Relaxed structures from a DFT study of the aqueous equilibrium [MoO(H2O)5]²⁺ ⇌ [Mo(OH)3(H2O)3]⁺ + H⁺

They can include metastable forms and fragments. Learned potentials proposed many of the starting structures.

A dissolved species (10 H, 1 Mo and 6 O atoms, charge +2, triplet), relaxed in B3LYP-D4 in a continuum of water:
17
pbc="F F F"
Mo -0.379 0.336 0.036
O 1.443 0.111 -1.084
O -1.222 -1.303 -1.038
O 0.477 1.988 1.089
O 0.837 -1.032 1.307
O -1.114 1.562 -1.181
O -1.663 0.143 1.397
H 0.854 2.715 0.56
H -0.961 -2.201 -0.766
H 2.3 0.37 -0.7
H 0.357 -1.583 1.948
H 1.593 -0.694 -1.611
H 1.505 -1.603 0.891
H -1.641 1.242 -1.937
H 1.119 1.789 1.794
H -1.178 -1.277 -2.011
H -2.328 -0.564 1.307

A dissolved species (10 H, 1 Mo and 6 O atoms, charge +2, triplet), relaxed in B3LYP-D4 in a continuum of water:
17
pbc="F F F"
Mo -0.331 0.126 -0.344
O 0.31 0.867 1.571
O 1.022 1.462 -1.312
O 1.422 -1.169 0.13
O -1.694 -1.204 0.624
O -0.462 -0.955 -1.876
O -1.668 1.432 -0.534
H 1.175 1.307 1.656
H 0.174 0.338 2.378
H 1.976 1.293 -1.216
H 0.887 2.419 -1.189
H 1.432 -2.053 -0.276
H 1.706 -1.282 1.053
H -2.045 -0.95 1.497
H -1.435 -2.141 0.686
H 0.096 -0.733 -2.644
H -2.566 1.242 -0.204

A dissolved species (10 H, 1 Mo and 6 O atoms, charge +2, triplet), relaxed in B3LYP-D4 in a continuum of water:
17
pbc="F F F"
Mo -0.285 -0.241 -0.272
O 0.225 1.777 0.52
O -0.024 0.494 -2.263
O -0.451 -0.98 1.718
O 1.853 -0.335 -0.018
O -0.383 -1.976 -0.983
O -2.052 0.403 -0.289
H 0.621 0.039 -2.835
H 0.972 1.871 1.134
H -0.509 2.295 0.893
H 2.437 0.28 -0.497
H 0.13 1.45 -2.372
H -0.474 -2.742 -0.385
H 2.229 -0.456 0.872
H -2.598 0.265 0.507
H -0.964 -1.796 1.862
H -0.726 -0.348 2.408

A dissolved species (10 H, 1 Mo and 6 O atoms, charge +2, triplet), relaxed in B3LYP-D4 in a continuum of water:
17
pbc="F F F"
Mo -0.07 0.501 -0.072
O -1.266 1.492 -1.127
O 1.001 -0.146 -1.798
O 1.049 -0.923 1.226
O 1.315 1.692 0.374
O -1.258 -1.291 -0.173
O -1.155 1.134 1.658
H -1.173 1.491 -2.097
H 1.698 -0.813 -1.66
H 0.486 -0.432 -2.574
H 1.991 -0.734 1.376
H 0.976 -1.881 1.072
H 2.094 1.731 -0.211
H -1.652 -1.666 0.635
H -0.963 -2.038 -0.725
H -0.947 0.697 2.503
H -2.126 1.187 1.596

A dissolved species (10 H, 1 Mo and 6 O atoms, charge +2, triplet), relaxed in B3LYP-D4 in a continuum of water:
17
pbc="F F F"
Mo -0.351 -0.23 -0.285
O 0.206 1.783 0.493
O 0.007 0.482 -2.269
O -0.692 -0.95 1.69
O 1.769 -0.402 0.046
O -0.495 -1.965 -0.987
O -2.086 0.492 -0.371
H 0.617 -0.028 -2.832
H -0.513 2.32 0.867
H 0.965 1.871 1.095
H 2.388 0.194 -0.413
H 0.249 1.42 -2.369
H -0.664 -2.72 -0.393
H 2.11 -0.533 0.949
H -2.671 0.387 0.402
H -0.558 -0.326 2.426
H -0.28 -1.793 1.953

A dissolved species (8 H, 1 Mo and 5 O atoms, charge +2, singlet), relaxed in B3LYP-D4 in a continuum of water:
14
pbc="F F F"
Mo 0.255 0.347 0.309
O -0.189 -1.332 1.459
O -1.784 0.749 0.457
O 1.698 -0.874 -0.571
O 1.048 1.434 1.277
O 0.082 1.182 -1.591
H -1.003 -1.463 1.975
H 0.381 -2.114 1.561
H -2.277 1.369 -0.108
H -2.394 0.35 1.102
H 2.01 -1.723 -0.214
H 2.118 -0.717 -1.434
H -0.668 1.715 -1.907
H 0.723 1.076 -2.315

A dissolved species (10 H, 1 Mo and 6 O atoms, charge +2, singlet), relaxed in B3LYP-D4 in a continuum of water:
17
pbc="F F F"
Mo 0.597 0.398 0.301
O -0.802 0.938 1.798
O 0.836 -1.455 1.283
O -0.263 1.869 -0.943
O 1.479 -0.467 -1.422
O -1.294 -0.768 -0.501
O 1.929 1.224 0.873
H 1.269 -0.158 -2.32
H -1.237 -1.736 -0.556
H -1.115 0.293 2.455
H 1.131 -2.259 0.823
H 0.278 -1.726 2.032
H 1.677 -1.418 -1.476
H -0.213 1.834 -1.913
H -1.535 1.55 1.614
H -1.067 2.359 -0.7
H -1.668 -0.477 -1.349

A dissolved species (10 H, 1 Mo and 6 O atoms, charge +2, singlet), relaxed in B3LYP-D4 in a continuum of water:
17
pbc="F F F"
Mo 0.405 0.142 0.645
O -0.547 -1.66 1.185
O 0.987 1.777 -0.553
O -1.416 1.147 1.049
O 1.908 -1.003 -0.309
O -0.725 -0.382 -1.362
O 1.206 0.503 2.064
H -1.666 1.97 0.594
H 2.411 -0.665 -1.07
H -0.856 0.34 -1.998
H -0.251 -2.53 0.868
H 0.39 2.516 -0.763
H -1.499 -1.716 1.375
H 1.834 -1.968 -0.409
H 1.634 1.699 -1.274
H -1.583 -0.832 -1.292
H -2.234 0.662 1.252

A dissolved species with 12 outer waters (34 H, 1 Mo and 18 O atoms, charge +2, singlet), relaxed in B3LYP-D4 in a continuum of water:
53
pbc="F F F"
Mo 1.848 0.412 1.278
O 0.928 -1.329 2.07
O 2.151 1.99 -0.094
O 0.202 1.511 2.037
O 2.917 -0.848 -0.047
O 0.169 -0.068 -0.411
O 3.005 0.726 2.451
H -0.082 2.276 1.472
H 3.142 -0.465 -0.93
H -0.576 0.562 -0.427
H 1.06 -2.145 1.521
H 1.377 2.609 -0.202
H -0.036 -1.212 2.287
H 2.549 -1.767 -0.144
H 2.533 1.744 -0.973
H -0.245 -0.954 -0.362
H -0.586 0.949 2.276
O -1.545 -0.426 2.517
H -2.086 -0.523 3.337
H -2.156 -0.528 1.743
O -3.028 -0.677 0.228
H -2.78 0.143 -0.25
H -2.486 -1.369 -0.198
O 3.199 0.729 -2.231
H 2.425 0.475 -2.789
H 3.933 0.934 -2.83
O -0.131 3.312 0.085
H -0.311 4.283 0.079
H -0.853 2.868 -0.417
O 0.755 -0.051 -3.128
H 0.736 -0.96 -3.467
H 0.562 -0.129 -2.164
O -2.091 1.703 -1.036
H -1.981 1.6 -2.02
H -2.89 2.24 -0.916
O -1.561 1.371 -3.664
H -0.74 0.828 -3.589
H -2.195 0.809 -4.134
O -2.949 -0.664 4.868
H -3.715 -0.07 4.925
H -3.318 -1.549 5.018
O -1.07 -2.614 -0.773
H -1.494 -3.356 -0.314
H -1.229 -2.777 -1.717
O -0.517 6.022 0.14
H -0.536 6.436 -0.737
H -1.352 6.293 0.554
O 1.552 -3.115 0.17
H 1.841 -4.057 0.244
H 0.705 -3.101 -0.322
O 2.456 -5.675 0.458
H 1.832 -6.271 0.903
H 2.665 -6.123 -0.378

A dissolved species with 12 outer waters (34 H, 1 Mo and 18 O atoms, charge +2, singlet), relaxed in B3LYP-D4 in a continuum of water:
53
pbc="F F F"
Mo 0.139 0.591 1.463
O -0.629 -1.367 1.81
O 0.658 2.373 0.457
O -1.874 1.247 1.187
O 1.965 -0.398 1.098
O -0.168 -0.105 -0.806
O 0.467 1.115 3.03
H -2.117 1.507 0.258
H 2.572 -0.286 0.319
H -0.979 0.311 -1.185
H -0.397 -2.039 1.11
H -0.026 3.101 0.422
H -1.603 -1.395 1.971
H 2.051 -1.341 1.407
H 1.221 2.48 -0.352
H -0.273 -1.09 -0.832
H -2.548 0.601 1.515
O -0.034 -2.765 -0.371
H 0.888 -2.962 -0.672
H -0.615 -3.482 -0.719
O 2.552 -3.161 -1.19
H 2.61 -3.436 -2.117
H 2.994 -2.283 -1.158
O -0.84 3.739 -2.393
H 0.125 3.528 -2.363
H -0.996 4.215 -3.222
O 2.222 -2.912 1.986
H 1.507 -3.419 1.569
H 2.027 -2.949 2.936
O -1.078 4.395 0.262
H -1.151 4.332 -0.718
H -1.957 4.16 0.598
O -1.655 -4.764 -1.338
H -2.14 -5.233 -0.641
H -2.345 -4.439 -1.938
O -2.209 1.569 -1.461
H -1.792 2.356 -1.892
H -3.048 1.409 -1.919
O -3.13 -0.704 2.525
H -2.852 -0.363 3.413
H -4.02 -1.072 2.619
O 3.527 -0.54 -1.052
H 3.016 -0.17 -1.814
H 4.432 -0.201 -1.127
O -1.931 0.436 4.687
H -1.671 -0.147 5.416
H -1.093 0.677 4.248
O 1.74 2.913 -1.944
H 1.837 2.044 -2.405
H 2.562 3.405 -2.096
O 1.681 0.369 -2.785
H 1.423 0.006 -3.646
H 0.955 0.144 -2.151

A dissolved species with 12 outer waters (34 H, 1 Mo and 18 O atoms, charge +2, singlet), relaxed in B3LYP-D4 in a continuum of water:
53
pbc="F F F"
Mo -0.173 0.219 1.93
O -0.465 -1.87 1.724
O 0.236 2.23 1.381
O -2.124 0.491 1.17
O 1.918 -0.144 1.913
O 0.214 -0.057 -0.412
O -0.414 0.415 3.581
H -2.259 1.294 0.6
H 2.444 0.534 1.417
H 0.041 0.707 -1.017
H 0.326 -2.377 1.408
H -0.456 2.654 0.809
H -1.285 -2.138 1.23
H 2.17 -1.06 1.622
H 1.139 2.369 0.997
H 1.085 -0.425 -0.693
H -2.56 -0.314 0.786
O -1.878 2.782 -0.155
H -1.475 2.583 -1.033
H -2.475 3.56 -0.263
O -0.437 1.854 -2.25
H 0.242 2.381 -2.696
H -0.882 1.31 -2.952
O -2.768 -1.972 0.366
H -3.581 -2.522 0.477
H -2.465 -2.061 -0.565
O 4.573 3.726 1.746
H 5.504 3.503 1.59
H 4.487 4.641 1.434
O 2.795 2.035 0.588
H 2.979 1.972 -0.361
H 3.472 2.654 0.963
O 3.518 -4.749 1.871
H 4.459 -4.674 1.646
H 3.251 -5.61 1.513
O -1.355 -1.77 -1.975
H -0.756 -1.235 -1.402
H -0.84 -2.552 -2.226
O 1.988 -2.655 0.994
H 2.225 -2.418 0.072
H 2.554 -3.417 1.265
O -5.034 -3.459 0.785
H -4.861 -4.41 0.871
H -5.687 -3.395 0.069
O -1.757 0.162 -3.903
H -1.633 -0.622 -3.315
H -1.309 -0.067 -4.732
O 2.484 -1.281 -1.352
H 2.38 -1.577 -2.27
H 3.338 -0.821 -1.328
O -3.581 4.927 -0.349
H -3.125 5.776 -0.465
H -4.189 4.874 -1.103

A dissolved species with 12 outer waters (34 H, 1 Mo and 18 O atoms, charge +2, singlet), relaxed in B3LYP-D4 in a continuum of water:
53
pbc="F F F"
Mo 0.448 1.276 0.527
O -0.417 -0.567 1.02
O 1.097 3.027 -0.546
O -1.56 2.203 0.648
O 2.142 0.284 -0.177
O -0.352 0.873 -1.557
O 0.954 1.803 2.049
H -2.247 1.648 0.196
H 2.866 0.82 -0.581
H -0.703 1.653 -2.036
H -0.241 -1.432 0.545
H 0.476 3.377 -1.231
H -1.35 -0.586 1.38
H 2.355 -0.693 -0.177
H 2 2.954 -0.934
H -0.947 0.093 -1.733
H -1.849 2.223 1.596
O -2.414 -2.107 -4.397
H -2.992 -2.885 -4.437
H -1.623 -2.365 -4.898
O -0.83 3.463 -2.416
H -0.629 3.816 -3.297
H -1.63 3.931 -2.128
O 3.743 2.788 1.823
H 3.793 3.708 2.127
H 2.82 2.519 1.993
O -3.431 0.515 -0.437
H -4.239 0.784 -0.899
H -2.995 -0.167 -1.002
O 3.097 -3.134 2.324
H 3.886 -2.746 2.736
H 3.218 -4.092 2.421
O -2.872 -0.506 2.062
H -2.762 0.298 2.612
H -3.297 -0.175 1.24
O -1.887 -1.279 -1.837
H -2.054 -1.617 -2.75
H -1.3 -1.93 -1.389
O -2.311 2.002 3.258
H -1.567 2.07 3.877
H -3.003 2.576 3.624
O 2.631 -2.312 -0.212
H 2.877 -2.644 0.691
H 3.337 -2.597 -0.811
O 3.693 2.353 -0.874
H 3.893 2.601 0.064
H 4.477 2.563 -1.401
O -0.066 -2.78 -0.371
H -0.275 -3.586 0.161
H 0.915 -2.752 -0.458
O -0.622 -4.998 1.15
H -1.367 -5.523 0.815
H -0.888 -4.747 2.049

A dissolved species with 12 outer waters (34 H, 1 Mo and 18 O atoms, charge +2, singlet), relaxed in B3LYP-D4 in a continuum of water:
53
pbc="F F F"
Mo 0.693 0.83 2.115
O -0.122 -0.984 2.861
O 1.227 2.329 0.715
O -1.274 1.592 2.055
O 2.383 -0.282 1.443
O -0.13 -0.204 0.117
O 1.313 1.496 3.526
H -1.487 2.197 1.3
H 2.738 0.018 0.569
H -0.306 0.38 -0.677
H 0.296 -1.805 2.495
H 0.472 2.819 0.306
H -1.111 -1.049 2.819
H 2.236 -1.264 1.424
H 1.858 2.024 0.009
H 0.463 -0.902 -0.203
H -1.999 0.923 2.189
O -2.749 -0.57 2.503
H -2.956 -0.96 1.624
H -3.533 -0.705 3.089
O 1.2 1.617 -3.831
H 1.648 0.777 -4.018
H 1.9 2.196 -3.489
O 2.949 1.036 -0.856
H 3.836 1.419 -1.077
H 2.561 0.744 -1.695
O -2.622 -1.446 -0.122
H -2.532 -2.411 -0.166
H -1.703 -1.103 -0.012
O -2.957 -0.282 -2.634
H -2.92 -0.784 -1.786
H -2.833 -0.947 -3.328
O -4.857 -0.88 4.221
H -5.706 -0.564 3.874
H -5.025 -1.801 4.475
O 5.39 2.118 -1.328
H 6.01 1.537 -1.796
H 5.365 2.929 -1.861
O 1.127 -1.633 -2.658
H 2.061 -1.409 -2.523
H 0.655 -0.794 -2.534
O -0.807 1.268 -1.987
H -1.551 0.745 -2.377
H -0.123 1.402 -2.686
O 0.424 -3.518 -0.772
H -0.544 -3.551 -0.75
H 0.643 -2.847 -1.464
O 1.427 -2.782 1.608
H 1.061 -3.098 0.736
H 1.865 -3.543 2.018
O -1.194 3.152 -0.133
H -1.577 4.002 -0.395
H -1.186 2.567 -0.935

A dissolved species with 12 outer waters (34 H, 1 Mo and 18 O atoms, charge +2, singlet), relaxed in B3LYP-D4 in a continuum of water:
53
pbc="F F F"
Mo 0.094 -0.315 0.509
O -0.584 -2.061 1.452
O 0.514 1.094 -1.03
O -1.961 0.18 0.248
O 2.016 -1.29 0.23
O -0.236 -1.692 -1.362
O 0.57 0.592 1.854
H -2.101 1.026 -0.243
H 2.557 -1.135 1.044
H 0.221 -1.36 -2.165
H -0.309 -2.941 1.082
H -0.222 1.716 -1.238
H -1.518 -2.093 1.81
H 2.59 -0.953 -0.508
H 0.878 0.73 -1.881
H -1.199 -1.785 -1.56
H -2.491 -0.536 -0.206
O -2.92 -1.822 2.659
H -3.642 -1.563 2.067
H -2.62 -0.98 3.084
O -1.667 2.646 -0.797
H -1.257 3.108 -0.028
H -2.16 3.308 -1.304
O -0.1 3.365 1.345
H 0.051 2.473 1.715
H -0.323 3.929 2.101
O -2.964 -1.784 -1.222
H -3.32 -2.587 -0.811
H -3.615 -1.517 -1.922
O 0.285 -4.12 -0.016
H 0.196 -3.449 -0.726
H -0.356 -4.812 -0.24
O 2.391 3.768 0.133
H 2.2 3.939 -0.802
H 1.507 3.665 0.554
O 4.114 1.594 0.275
H 3.462 2.335 0.258
H 3.881 1.049 1.054
O -1.755 0.419 3.785
H -2.264 1.241 3.71
H -0.981 0.556 3.207
O 3.344 -0.25 2.34
H 3.893 -0.633 3.041
H 2.556 0.109 2.783
O 3.702 -0.253 -1.622
H 4.523 -0.753 -1.745
H 3.919 0.499 -1.002
O -4.729 -1.01 -3.131
H -4.312 -0.873 -3.997
H -5.142 -0.158 -2.923
O 1.44 -0.302 -3.091
H 1.473 0.003 -4.01
H 2.369 -0.316 -2.757
